Relaxed structures from a DFT study of interstitial H at the C core of the basal 90° Shockley partial in SiC (P63mc)

They can include metastable forms and reference structures, such as a clean host or a free molecule. Learned potentials proposed many of the starting structures, and made any amorphous part.

The defect in the dipole's cell (C448HSi448, charge -1), relaxed in r2SCAN:
897
Lattice="19.5304 -20.1947 -1.4829 17.7455 20.1947 1.5496 0 0 12.3107" pbc="T T T"
C 7.012 -2.964 -0.075
Si 5.325 -2.26 -0.073
C 19.098 -17.973 -0.021
Si 20.903 -17.354 -0.014
C 20.986 -15.458 0.004
C 15.689 -15.423 -0.008
Si 17.464 -14.802 0
Si 22.784 -14.842 0.014
C 17.5 -12.908 0.018
C 22.818 -12.932 0.032
Si 15.738 -12.274 0.016
Si 21.046 -12.294 0.028
C 10.431 -10.408 0.021
C 15.738 -10.394 0.031
C 21.055 -10.397 0.042
Si 13.964 -9.773 0.029
Si 19.275 -9.763 0.04
C 8.648 -7.944 0.006
C 13.943 -7.895 0.042
Si 10.42 -7.345 0.031
C 10.415 -5.499 0.049
C 31.805 -5.319 0.03
Si 6.935 -4.839 -0.026
Si 28.176 -4.579 0.037
C 33.72 -2.814 0.001
C 28.166 -2.604 0.003
Si 31.956 -2.151 -0.017
Si 26.395 -12.326 0.05
C 26.402 -10.404 0.054
Si 24.622 -9.756 0.052
C 19.253 -7.866 0.055
C 24.617 -7.837 0.064
C 29.971 -7.827 0.052
Si 15.699 -7.257 0.051
Si 21.025 -7.236 0.063
Si 26.399 -7.183 0.066
C 15.652 -5.375 0.069
C 20.972 -5.343 0.081
C 26.382 -5.26 0.08
Si 12.146 -4.815 0.066
Si 17.4 -4.729 0.077
Si 22.741 -4.697 0.091
C 12.106 -2.938 0.1
C 17.297 -2.838 0.096
C 22.627 -2.802 0.119
Si 10.345 -2.407 0.123
Si 15.505 -2.219 0.095
Si 20.801 -2.189 0.109
Si 26.226 -2.077 0.131
C 15.321 -0.332 0.102
C 20.59 -0.305 0.127
Si 13.519 0.286 0.119
Si 18.786 0.322 0.11
Si 24.052 0.369 0.191
C 25.845 -0.221 0.299
C 9.988 -0.575 0.386
C 8.45 -0.543 1.092
C 29.613 -0.195 1.306
Si 7.899 -2.359 1.449
C 2.874 -0.329 1.423
Si 4.708 0.271 1.403
Si 31.402 0.387 1.43
Si 18.243 -17.336 1.519
C 18.328 -15.443 1.537
Si 14.834 -14.774 1.533
Si 20.114 -14.819 1.544
Si 7.767 -7.336 1.539
C 7.779 -5.484 1.523
C 4.397 -2.909 1.451
C 30.989 -2.76 1.534
Si 2.685 -2.225 1.463
Si 34.654 -2.188 1.534
Si 29.203 -2.052 1.503
C 34.86 -0.293 1.498
Si 36.663 0.329 1.514
C 4.965 2.156 1.469
C 31.583 2.276 1.503
Si 6.846 2.696 1.482
Si 33.357 2.883 1.52
Si 28.168 3.025 1.526
C 6.844 4.637 1.515
C 28.182 4.873 1.541
Si 29.951 5.456 1.541
C 12.211 9.781 1.548
Si 10.431 10.436 1.543
C 15.795 12.308 1.533
C 21.099 12.282 1.539
Si 17.58 12.928 1.532
Si 22.873 12.889 1.539
Si 12.238 12.973 1.53
C 17.632 14.819 1.514
C 22.907 14.76 1.518
Si 19.422 15.446 1.511
Si 14.09 15.483 1.509
C 19.527 17.34 1.483
Si 17.789 17.991 1.482
C 25.495 -12.962 1.58
C 14.858 -12.891 1.552
C 20.153 -12.918 1.562
Si 13.093 -12.265 1.551
Si 18.386 -12.285 1.56
Si 23.719 -12.309 1.574
C 13.089 -10.399 1.565
C 18.391 -10.396 1.575
C 23.729 -10.399 1.586
Si 11.314 -9.795 1.563
Si 16.616 -9.764 1.573
Si 21.946 -9.762 1.585
Si 27.293 -9.754 1.595
C 11.302 -7.933 1.573
C 16.591 -7.875 1.589
C 21.93 -7.856 1.599
C 27.295 -7.823 1.602
Si 13.055 -7.288 1.584
Si 18.355 -7.245 1.596
Si 23.708 -7.215 1.606
Si 29.078 -7.175 1.59
C 13.025 -5.417 1.605
C 18.301 -5.357 1.615
C 23.667 -5.315 1.624
C 29.088 -5.239 1.578
Si 9.543 -4.898 1.59
Si 14.762 -4.751 1.612
Si 20.059 -4.717 1.624
Si 30.918 -4.662 1.566
Si 25.446 -4.649 1.629
C 9.564 -3.074 1.633
C 14.682 -2.862 1.634
C 19.945 -2.824 1.645
Si 12.907 -2.258 1.638
Si 18.138 -2.203 1.64
C 10.591 2.116 1.593
C 15.957 2.204 1.628
C 21.258 2.229 1.638
C 26.433 2.392 1.636
Si 12.356 2.795 1.609
Si 17.715 2.838 1.626
Si 22.994 2.878 1.64
C 12.27 4.693 1.587
C 17.628 4.727 1.602
C 22.929 4.762 1.607
Si 8.644 5.282 1.556
Si 14.044 5.342 1.59
Si 19.39 5.366 1.602
Si 24.669 5.435 1.595
C 8.644 7.217 1.551
C 14.006 7.247 1.572
C 19.347 7.258 1.581
C 24.648 7.305 1.577
C 29.957 7.325 1.559
Si 12.215 7.869 1.563
Si 17.566 7.88 1.575
Si 22.874 7.898 1.578
Si 28.183 7.929 1.562
C 17.552 9.77 1.557
C 22.859 9.768 1.564
Si 15.778 10.407 1.55
Si 21.091 10.398 1.557
Si 26.399 10.389 1.565
C 25.354 -2.748 1.666
Si 23.491 -2.159 1.664
C 12.743 -0.37 1.658
C 17.943 -0.317 1.652
C 23.226 -0.28 1.715
Si 10.964 0.218 1.721
Si 16.134 0.309 1.654
Si 21.427 0.337 1.673
Si 26.625 0.546 1.882
Si 28.828 0.551 2.809
Si 8.433 0.192 2.928
Si 6.925 -4.822 3.041
C 6.977 -2.95 2.984
Si 5.247 -2.312 3.005
C 5.286 -0.464 2.96
C 32.225 -0.263 2.983
Si 2.039 0.306 2.985
Si 34.023 0.348 3.031
C 7.859 2.084 2.992
C 2.24 2.2 3.003
C 29.008 2.397 3.044
Si 4.07 2.8 3.005
Si 30.767 2.946 3.048
C 4.135 4.705 3.03
Si 5.945 5.304 3.043
Si 22.053 15.408 3.045
Si 16.767 15.461 3.049
C 16.876 17.358 3.026
C 19.098 -17.975 3.057
Si 20.902 -17.356 3.062
C 20.986 -15.459 3.08
C 15.689 -15.423 3.069
Si 17.465 -14.803 3.077
Si 22.784 -14.842 3.086
C 17.501 -12.909 3.095
C 22.818 -12.932 3.107
Si 15.738 -12.274 3.094
Si 21.046 -12.294 3.104
Si 26.394 -12.327 3.124
C 10.43 -10.407 3.099
C 15.737 -10.394 3.109
C 21.055 -10.397 3.119
C 26.402 -10.404 3.13
Si 13.964 -9.772 3.107
Si 19.276 -9.764 3.118
Si 24.622 -9.757 3.129
C 8.649 -7.938 3.083
C 13.943 -7.894 3.122
C 19.253 -7.866 3.133
C 24.617 -7.837 3.142
C 29.971 -7.828 3.13
Si 10.418 -7.333 3.111
Si 15.699 -7.256 3.13
Si 21.025 -7.235 3.14
Si 26.399 -7.183 3.144
C 10.411 -5.484 3.129
C 31.805 -5.319 3.108
Si 12.137 -4.794 3.141
Si 28.177 -4.579 3.115
C 33.722 -2.814 3.078
C 28.166 -2.604 3.08
Si 31.957 -2.151 3.06
H 6.346 -0.256 3.126
C 34.2 2.239 3.057
Si 9.637 2.751 3.112
C 9.574 4.662 3.104
C 14.952 4.714 3.137
C 20.285 4.738 3.146
C 25.551 4.835 3.135
C 30.813 4.82 3.075
Si 11.353 5.317 3.12
Si 16.722 5.354 3.137
Si 22.038 5.384 3.142
Si 27.304 5.472 3.091
C 11.327 7.233 3.104
C 16.68 7.253 3.116
C 22.002 7.269 3.121
C 27.299 7.332 3.099
Si 9.539 7.86 3.091
Si 14.893 7.875 3.11
Si 20.225 7.884 3.117
Si 25.524 7.92 3.112
C 9.54 9.786 3.082
C 14.885 9.773 3.092
C 20.209 9.767 3.099
C 25.514 9.779 3.106
Si 13.107 10.416 3.086
Si 18.439 10.402 3.093
Si 23.74 10.392 3.1
C 13.123 12.328 3.071
C 18.452 12.294 3.074
C 23.74 12.263 3.084
Si 14.916 12.943 3.068
Si 20.229 12.913 3.074
C 14.965 14.838 3.051
C 20.273 14.795 3.053
C 15.65 -5.374 3.15
C 20.972 -5.343 3.159
C 26.383 -5.26 3.157
Si 17.398 -4.728 3.157
Si 22.741 -4.697 3.169
C 12.092 -2.91 3.167
C 17.291 -2.836 3.178
C 22.627 -2.802 3.198
Si 10.331 -2.321 3.162
Si 15.496 -2.217 3.182
Si 20.801 -2.189 3.188
Si 26.226 -2.077 3.208
C 10.196 -0.433 3.22
C 15.292 -0.332 3.206
C 20.588 -0.305 3.207
Si 13.468 0.28 3.235
Si 18.784 0.322 3.193
C 13.268 2.176 3.173
C 18.618 2.215 3.17
C 23.873 2.26 3.186
Si 15.037 2.819 3.165
Si 20.367 2.851 3.171
Si 25.574 2.973 3.173
Si 24.052 0.369 3.269
C 25.845 -0.221 3.377
C 7.764 -0.54 4.392
C 29.615 -0.195 4.383
C 2.828 -0.333 4.547
Si 4.634 0.257 4.534
Si 31.404 0.387 4.507
C 4.947 2.149 4.531
Si 6.829 2.706 4.523
C 17.973 19.885 4.536
Si 18.243 -17.336 4.597
C 23.662 -15.483 4.622
C 18.329 -15.443 4.614
Si 14.834 -14.774 4.61
Si 20.114 -14.819 4.621
C 14.858 -12.891 4.629
C 20.154 -12.918 4.639
Si 13.093 -12.265 4.628
Si 18.386 -12.285 4.637
Si 23.718 -12.308 4.649
C 13.088 -10.399 4.642
Si 11.313 -9.793 4.64
C 11.301 -7.931 4.647
Si 7.767 -7.324 4.614
C 7.774 -5.466 4.596
Si 30.918 -4.662 4.644
C 4.389 -2.913 4.568
C 30.99 -2.76 4.612
Si 7.802 -2.318 4.551
Si 2.674 -2.228 4.559
Si 34.654 -2.188 4.612
Si 29.203 -2.052 4.58
C 34.86 -0.294 4.576
Si 36.662 0.328 4.595
C 31.584 2.276 4.58
Si 33.358 2.882 4.597
Si 28.168 3.025 4.604
C 6.838 4.644 4.57
C 28.182 4.873 4.619
Si 8.64 5.277 4.631
Si 29.951 5.456 4.618
C 8.643 7.214 4.629
C 29.956 7.326 4.637
Si 12.213 7.866 4.644
Si 28.182 7.93 4.639
C 12.21 9.779 4.628
C 17.552 9.769 4.635
C 22.859 9.769 4.641
Si 10.431 10.435 4.621
Si 15.777 10.406 4.629
Si 21.091 10.398 4.635
Si 26.399 10.394 4.643
C 15.795 12.307 4.611
C 21.097 12.282 4.617
Si 17.579 12.928 4.61
Si 22.871 12.894 4.618
Si 12.239 12.972 4.608
C 17.631 14.819 4.592
C 22.898 14.766 4.598
Si 19.422 15.444 4.589
Si 14.09 15.483 4.586
C 19.529 17.339 4.564
Si 17.79 17.989 4.561
C 25.494 -12.959 4.655
C 18.391 -10.396 4.653
C 23.728 -10.398 4.663
Si 16.616 -9.763 4.651
Si 21.946 -9.762 4.662
Si 27.292 -9.755 4.672
C 16.591 -7.874 4.667
C 21.931 -7.856 4.677
C 27.295 -7.824 4.679
Si 13.052 -7.283 4.66
Si 18.355 -7.244 4.674
Si 23.709 -7.216 4.683
Si 29.077 -7.175 4.668
C 13.017 -5.409 4.679
C 18.3 -5.357 4.693
C 23.667 -5.315 4.702
C 29.088 -5.239 4.655
Si 9.53 -4.848 4.651
Si 14.752 -4.745 4.69
Si 20.058 -4.716 4.702
Si 25.446 -4.649 4.707
C 9.529 -2.994 4.682
C 14.656 -2.854 4.715
C 19.943 -2.823 4.724
C 25.354 -2.748 4.744
Si 12.866 -2.246 4.725
Si 18.135 -2.202 4.72
Si 23.492 -2.159 4.742
C 17.938 -0.316 4.733
Si 16.125 0.309 4.74
C 10.53 2.112 4.707
C 15.954 2.203 4.71
C 21.258 2.229 4.715
C 26.433 2.392 4.714
Si 12.322 2.77 4.707
Si 17.713 2.837 4.705
Si 22.994 2.878 4.718
C 12.255 4.677 4.669
C 17.627 4.727 4.681
C 22.929 4.762 4.685
Si 14.034 5.333 4.672
Si 19.389 5.365 4.68
Si 24.669 5.435 4.672
C 14.001 7.242 4.651
C 19.346 7.258 4.658
C 24.648 7.305 4.654
Si 17.565 7.879 4.653
Si 22.874 7.899 4.656
C 12.593 -0.37 4.796
C 23.227 -0.28 4.793
Si 21.428 0.338 4.751
Si 10.679 0.204 4.859
Si 26.626 0.546 4.958
Si 7.279 0.202 5.907
Si 28.829 0.551 5.886
C 19.096 -17.973 6.138
Si 20.9 -17.351 6.143
C 15.689 -15.423 6.146
Si 6.917 -4.843 6.129
C 6.969 -2.99 6.096
Si 5.285 -2.261 6.096
Si 31.957 -2.151 6.138
C 5.446 -0.368 6.082
C 32.225 -0.263 6.061
Si 2.016 0.312 6.085
Si 34.023 0.348 6.11
C 7.656 2.097 6.09
C 2.233 2.204 6.084
C 34.201 2.239 6.135
C 29.009 2.397 6.121
Si 4.063 2.809 6.077
Si 30.767 2.947 6.126
Si 5.941 5.31 6.113
C 13.123 12.327 6.149
Si 14.915 12.942 6.147
C 14.965 14.838 6.129
C 20.27 14.794 6.135
Si 22.05 15.405 6.14
Si 16.767 15.461 6.127
C 16.876 17.358 6.106
C 20.986 -15.455 6.159
Si 17.465 -14.802 6.155
Si 22.783 -14.838 6.165
C 17.501 -12.908 6.173
C 22.819 -12.929 6.185
Si 15.738 -12.273 6.171
Si 21.046 -12.293 6.182
Si 26.392 -12.326 6.202
C 10.429 -10.407 6.175
C 15.737 -10.394 6.186
C 21.055 -10.396 6.197
C 26.401 -10.404 6.208
Si 13.964 -9.771 6.183
Si 19.275 -9.763 6.195
Si 24.621 -9.756 6.206
C 8.646 -7.938 6.158
C 13.941 -7.892 6.196
C 19.253 -7.866 6.211
C 24.616 -7.837 6.219
C 29.971 -7.828 6.207
Si 10.413 -7.328 6.179
Si 15.697 -7.254 6.206
Si 21.025 -7.235 6.218
Si 26.399 -7.184 6.221
C 10.399 -5.475 6.191
C 15.647 -5.372 6.226
C 20.972 -5.343 6.237
C 26.383 -5.261 6.235
C 31.805 -5.319 6.186
Si 12.129 -4.797 6.219
Si 17.394 -4.727 6.234
Si 22.741 -4.697 6.246
Si 28.177 -4.579 6.192
C 33.722 -2.814 6.157
C 28.166 -2.604 6.158
C 18.618 2.215 6.247
Si 9.532 2.67 6.206
Si 15.03 2.817 6.244
Si 20.367 2.852 6.249
C 9.53 4.617 6.189
C 14.948 4.71 6.216
C 20.286 4.738 6.223
C 25.551 4.835 6.212
C 30.813 4.82 6.152
Si 11.325 5.289 6.199
Si 16.719 5.353 6.215
Si 22.038 5.384 6.22
Si 27.304 5.472 6.168
C 11.316 7.217 6.181
C 16.678 7.251 6.194
C 22.002 7.269 6.198
C 27.299 7.332 6.176
Si 9.534 7.859 6.169
Si 14.891 7.872 6.188
Si 20.225 7.884 6.194
Si 25.524 7.92 6.189
C 9.539 9.784 6.16
C 14.884 9.771 6.17
C 20.209 9.766 6.176
C 25.514 9.78 6.182
Si 13.106 10.415 6.164
Si 18.438 10.401 6.171
Si 23.741 10.394 6.177
C 18.451 12.294 6.152
C 23.741 12.267 6.161
Si 20.227 12.912 6.152
C 12.066 -2.914 6.254
C 17.283 -2.834 6.255
C 22.627 -2.802 6.275
Si 10.289 -2.369 6.268
Si 15.484 -2.215 6.257
Si 20.801 -2.189 6.266
Si 26.227 -2.077 6.286
C 15.266 -0.331 6.282
C 20.589 -0.305 6.284
Si 13.427 0.277 6.314
Si 18.784 0.323 6.27
Si 24.054 0.369 6.346
C 13.26 2.173 6.255
C 23.873 2.26 6.263
Si 25.574 2.973 6.25
C 9.858 -0.544 6.534
C 25.846 -0.221 6.454
C 8.235 -0.544 7.281
C 29.613 -0.195 7.46
C 4.401 -2.889 7.641
Si 7.863 -2.379 7.599
Si 2.681 -2.221 7.639
C 2.855 -0.325 7.627
Si 4.668 0.288 7.607
Si 31.402 0.387 7.585
C 4.917 2.181 7.628
Si 6.766 2.766 7.618
Si 17.785 17.99 7.646
C 17.959 19.886 7.628
Si 18.242 -17.333 7.677
C 23.657 -15.475 7.708
C 18.329 -15.441 7.693
Si 14.834 -14.774 7.688
Si 20.114 -14.816 7.7
C 25.491 -12.95 7.739
C 14.858 -12.89 7.706
C 20.154 -12.916 7.718
Si 13.093 -12.265 7.705
Si 18.386 -12.285 7.715
Si 23.716 -12.304 7.73
C 13.088 -10.398 7.718
C 18.39 -10.395 7.73
C 23.727 -10.396 7.742
Si 11.312 -9.792 7.714
Si 16.615 -9.763 7.728
Si 21.945 -9.761 7.74
C 11.298 -7.929 7.719
C 16.59 -7.874 7.743
Si 7.765 -7.34 7.694
Si 13.051 -7.286 7.735
Si 29.077 -7.175 7.745
C 7.773 -5.49 7.678
C 29.088 -5.239 7.733
Si 9.533 -4.896 7.74
Si 30.918 -4.662 7.721
C 30.989 -2.76 7.689
Si 34.652 -2.187 7.693
Si 29.203 -2.052 7.657
C 34.855 -0.293 7.659
Si 36.656 0.33 7.681
C 31.583 2.276 7.658
Si 33.358 2.883 7.674
Si 28.168 3.025 7.681
C 6.819 4.675 7.663
C 12.245 4.671 7.746
C 28.182 4.873 7.696
Si 8.629 5.278 7.711
Si 14.028 5.329 7.747
Si 24.67 5.436 7.749
Si 29.951 5.456 7.696
C 8.64 7.214 7.707
C 13.998 7.238 7.728
C 19.346 7.258 7.736
C 24.648 7.305 7.731
C 29.956 7.326 7.714
Si 12.208 7.86 7.719
Si 17.564 7.878 7.731
Si 22.874 7.898 7.733
Si 28.182 7.931 7.716
C 12.208 9.776 7.704
C 17.552 9.769 7.713
C 22.859 9.769 7.718
Si 10.43 10.434 7.698
Si 15.777 10.406 7.706
Si 21.09 10.396 7.713
Si 26.398 10.394 7.718
C 15.795 12.307 7.688
C 21.095 12.279 7.695
Si 17.579 12.928 7.688
Si 22.868 12.886 7.698
Si 12.238 12.972 7.685
C 17.629 14.818 7.671
C 22.895 14.752 7.682
Si 19.419 15.444 7.671
Si 14.09 15.483 7.664
C 19.522 17.338 7.654
Si 27.292 -9.755 7.751
C 21.93 -7.856 7.754
C 27.295 -7.824 7.757
Si 18.354 -7.244 7.751
Si 23.708 -7.215 7.761
C 13.015 -5.414 7.754
C 18.299 -5.356 7.769
C 23.668 -5.315 7.779
Si 14.75 -4.746 7.766
Si 20.058 -4.716 7.778
Si 25.446 -4.649 7.784
C 9.544 -3.067 7.792
C 14.65 -2.855 7.792
C 19.942 -2.823 7.8
C 25.355 -2.748 7.821
Si 12.858 -2.253 7.802
Si 18.133 -2.201 7.794
Si 23.493 -2.159 7.819
C 17.935 -0.316 7.806
Si 16.119 0.309 7.809
Si 21.431 0.338 7.826
C 10.512 2.087 7.784
C 15.954 2.203 7.784
C 21.26 2.229 7.792
C 26.433 2.392 7.791
Si 12.308 2.765 7.779
Si 17.713 2.837 7.781
Si 22.995 2.878 7.795
C 17.626 4.726 7.758
C 22.929 4.762 7.762
Si 19.388 5.365 7.757
C 12.571 -0.373 7.876
C 23.229 -0.28 7.87
Si 10.677 0.187 7.988
Si 26.626 0.546 8.037
Si 7.468 0.205 8.925
Si 28.829 0.551 8.964
C 5.585 -0.363 9.087
C 32.221 -0.263 9.139
C 7.681 2.105 9.141
C 19.095 -17.97 9.216
Si 20.899 -17.348 9.224
C 20.984 -15.453 9.239
C 15.689 -15.423 9.224
Si 17.464 -14.802 9.233
Si 22.782 -14.836 9.249
Si 15.738 -12.273 9.249
C 8.647 -7.945 9.238
Si 6.928 -4.846 9.204
C 6.998 -2.976 9.161
C 33.719 -2.814 9.235
C 28.166 -2.604 9.235
Si 5.314 -2.257 9.157
Si 31.955 -2.15 9.216
Si 2.035 0.316 9.162
Si 34.018 0.349 9.189
C 2.229 2.21 9.168
C 34.2 2.24 9.213
C 29.009 2.398 9.199
Si 4.05 2.821 9.167
Si 30.767 2.947 9.203
C 30.813 4.82 9.23
Si 5.933 5.326 9.203
Si 27.305 5.472 9.246
Si 9.534 7.86 9.246
C 9.539 9.785 9.237
C 14.884 9.771 9.247
Si 13.106 10.414 9.24
Si 18.439 10.402 9.248
C 13.123 12.327 9.226
C 18.453 12.295 9.23
C 23.738 12.259 9.24
Si 14.915 12.942 9.224
Si 20.229 12.915 9.23
C 14.965 14.838 9.207
C 20.275 14.799 9.214
Si 22.055 15.416 9.213
Si 16.766 15.461 9.207
C 16.873 17.358 9.188
C 17.501 -12.908 9.251
C 22.818 -12.928 9.266
Si 21.046 -12.293 9.261
Si 26.393 -12.325 9.284
C 10.431 -10.408 9.252
C 15.737 -10.394 9.263
C 21.055 -10.396 9.275
C 26.401 -10.404 9.288
Si 13.964 -9.773 9.26
Si 19.275 -9.763 9.273
Si 24.621 -9.756 9.285
C 13.941 -7.895 9.273
C 19.253 -7.866 9.288
C 24.616 -7.837 9.297
C 29.97 -7.828 9.285
Si 10.418 -7.344 9.261
Si 15.697 -7.256 9.283
Si 21.025 -7.235 9.295
Si 26.399 -7.183 9.299
C 10.408 -5.497 9.278
C 15.647 -5.373 9.301
C 20.973 -5.343 9.314
C 26.383 -5.26 9.313
C 31.804 -5.319 9.263
Si 12.136 -4.81 9.299
Si 17.395 -4.727 9.31
Si 22.741 -4.697 9.323
Si 28.176 -4.579 9.27
C 12.082 -2.927 9.337
C 17.286 -2.835 9.33
Si 15.488 -2.217 9.33
Si 20.802 -2.189 9.341
Si 18.79 0.323 9.341
C 13.261 2.172 9.324
C 18.621 2.215 9.322
C 23.873 2.26 9.341
Si 9.549 2.685 9.281
Si 15.033 2.818 9.316
Si 20.369 2.852 9.325
Si 25.574 2.973 9.328
C 9.534 4.624 9.266
C 14.947 4.711 9.291
C 20.287 4.738 9.3
C 25.551 4.835 9.29
Si 11.327 5.293 9.277
Si 16.719 5.353 9.291
Si 22.039 5.384 9.297
C 11.316 7.219 9.26
C 16.678 7.252 9.272
C 22.002 7.269 9.275
C 27.299 7.332 9.254
Si 14.89 7.871 9.264
Si 20.226 7.884 9.272
Si 25.524 7.92 9.266
C 20.209 9.766 9.255
C 25.514 9.779 9.259
Si 23.74 10.39 9.255
C 22.628 -2.802 9.352
Si 10.312 -2.399 9.36
Si 26.227 -2.077 9.364
C 15.271 -0.331 9.352
C 20.592 -0.305 9.358
Si 13.436 0.278 9.384
Si 24.054 0.369 9.424
C 25.846 -0.221 9.532
C 9.898 -0.568 9.647
C 8.306 -0.553 10.346
C 29.612 -0.195 10.539
C 4.422 -2.88 10.707
Si 7.888 -2.382 10.678
Si 2.697 -2.22 10.708
Si 29.202 -2.052 10.736
C 2.913 -0.324 10.682
C 34.854 -0.293 10.734
Si 4.756 0.283 10.654
Si 31.401 0.387 10.663
C 4.941 2.176 10.696
C 31.583 2.276 10.736
Si 6.787 2.758 10.693
C 6.828 4.67 10.739
C 17.632 14.819 10.749
Si 19.423 15.447 10.748
Si 14.089 15.483 10.742
C 19.528 17.341 10.73
Si 17.789 17.991 10.724
C 17.971 19.888 10.707
Si 18.241 -17.334 10.754
C 23.665 -15.484 10.786
C 18.328 -15.442 10.771
Si 14.834 -14.774 10.766
Si 20.113 -14.817 10.779
C 25.496 -12.962 10.819
C 14.858 -12.891 10.784
C 20.153 -12.916 10.796
Si 13.094 -12.266 10.784
Si 18.386 -12.285 10.793
Si 23.719 -12.308 10.81
C 13.089 -10.4 10.797
C 18.39 -10.395 10.808
C 23.729 -10.398 10.82
Si 11.314 -9.797 10.794
Si 16.615 -9.764 10.806
Si 21.946 -9.762 10.818
Si 27.293 -9.754 10.829
C 11.302 -7.937 10.801
C 16.59 -7.875 10.82
C 21.931 -7.856 10.832
C 27.295 -7.824 10.835
Si 7.766 -7.341 10.772
Si 13.055 -7.292 10.814
Si 18.355 -7.245 10.828
Si 23.708 -7.215 10.839
Si 29.077 -7.175 10.823
C 7.776 -5.488 10.757
C 13.023 -5.421 10.833
C 18.3 -5.357 10.846
C 29.088 -5.239 10.811
Si 9.54 -4.908 10.822
Si 14.756 -4.75 10.844
Si 30.918 -4.662 10.799
C 30.989 -2.76 10.767
Si 34.651 -2.187 10.768
Si 36.655 0.332 10.753
Si 33.357 2.883 10.753
Si 28.168 3.025 10.759
C 12.251 4.675 10.822
C 17.629 4.728 10.834
C 22.929 4.762 10.84
C 28.182 4.873 10.774
Si 8.635 5.282 10.79
Si 14.033 5.333 10.824
Si 19.39 5.366 10.834
Si 24.67 5.435 10.827
Si 29.951 5.456 10.773
C 8.642 7.216 10.785
C 14 7.241 10.806
C 19.347 7.258 10.813
C 24.649 7.305 10.809
C 29.957 7.325 10.792
Si 12.21 7.863 10.796
Si 17.566 7.88 10.807
Si 22.874 7.897 10.811
Si 28.183 7.93 10.794
C 12.209 9.778 10.781
C 17.553 9.77 10.79
C 22.859 9.767 10.796
Si 10.431 10.435 10.776
Si 15.778 10.407 10.783
Si 21.091 10.397 10.791
Si 26.399 10.389 10.797
C 15.796 12.308 10.766
C 21.097 12.281 10.772
Si 17.58 12.929 10.765
Si 22.87 12.888 10.774
Si 12.238 12.972 10.762
C 22.901 14.761 10.756
C 23.667 -5.315 10.857
Si 20.059 -4.717 10.855
Si 25.446 -4.649 10.862
C 9.56 -3.082 10.876
C 14.665 -2.859 10.868
C 19.946 -2.824 10.876
C 25.354 -2.748 10.899
Si 12.88 -2.258 10.881
Si 18.139 -2.203 10.869
Si 23.492 -2.159 10.896
C 12.611 -0.373 10.949
C 17.949 -0.317 10.876
C 23.227 -0.28 10.948
Si 16.143 0.31 10.874
Si 21.429 0.337 10.904
C 10.532 2.086 10.852
C 15.962 2.204 10.855
C 21.259 2.229 10.87
C 26.433 2.392 10.869
Si 12.324 2.77 10.852
Si 17.718 2.839 10.855
Si 22.994 2.878 10.873
Si 10.732 0.181 11.074
Si 26.625 0.546 11.115
Si 7.525 0.21 12.032
Si 28.828 0.551 12.042
C 5.626 -0.369 12.172
C 32.222 -0.263 12.216
Si 2.041 0.315 12.214
C 7.715 2.101 12.211
C 2.241 2.207 12.24
Si 4.072 2.81 12.247
Si 34.019 0.349 12.266
C 34.199 2.24 12.291
C 29.008 2.398 12.277
Si 30.766 2.947 12.281
C 9.545 4.631 12.341
C 30.813 4.82 12.308
Si 5.945 5.306 12.289
Si 27.305 5.472 12.324
C 11.32 7.224 12.337
C 16.681 7.254 12.348
C 27.299 7.332 12.332
Si 9.536 7.862 12.324
Si 14.894 7.875 12.341
Si 20.226 7.884 12.35
Si 25.524 7.918 12.344
C 9.54 9.786 12.315
C 14.885 9.774 12.324
C 20.21 9.767 12.332
C 25.514 9.777 12.338
Si 13.107 10.417 12.317
Si 18.44 10.403 12.326
Si 23.74 10.389 12.332
C 13.123 12.328 12.303
C 18.454 12.297 12.307
C 23.74 12.259 12.316
Si 14.915 12.943 12.301
Si 20.232 12.917 12.308
C 14.965 14.838 12.284
C 20.281 14.802 12.289
Si 22.064 15.421 12.287
Si 16.766 15.461 12.283
C 16.872 17.358 12.262
C 13.288 2.18 12.39
C 18.619 2.215 12.401
C 23.873 2.26 12.419
Si 9.583 2.696 12.352
Si 15.049 2.825 12.389
Si 20.367 2.851 12.403
Si 25.574 2.973 12.406
C 14.957 4.717 12.367
C 20.286 4.738 12.378
C 25.551 4.835 12.368
Si 11.337 5.301 12.353
Si 16.725 5.357 12.367
Si 22.039 5.383 12.375
C 22.002 7.268 12.353
C 17.975 19.887 13.767
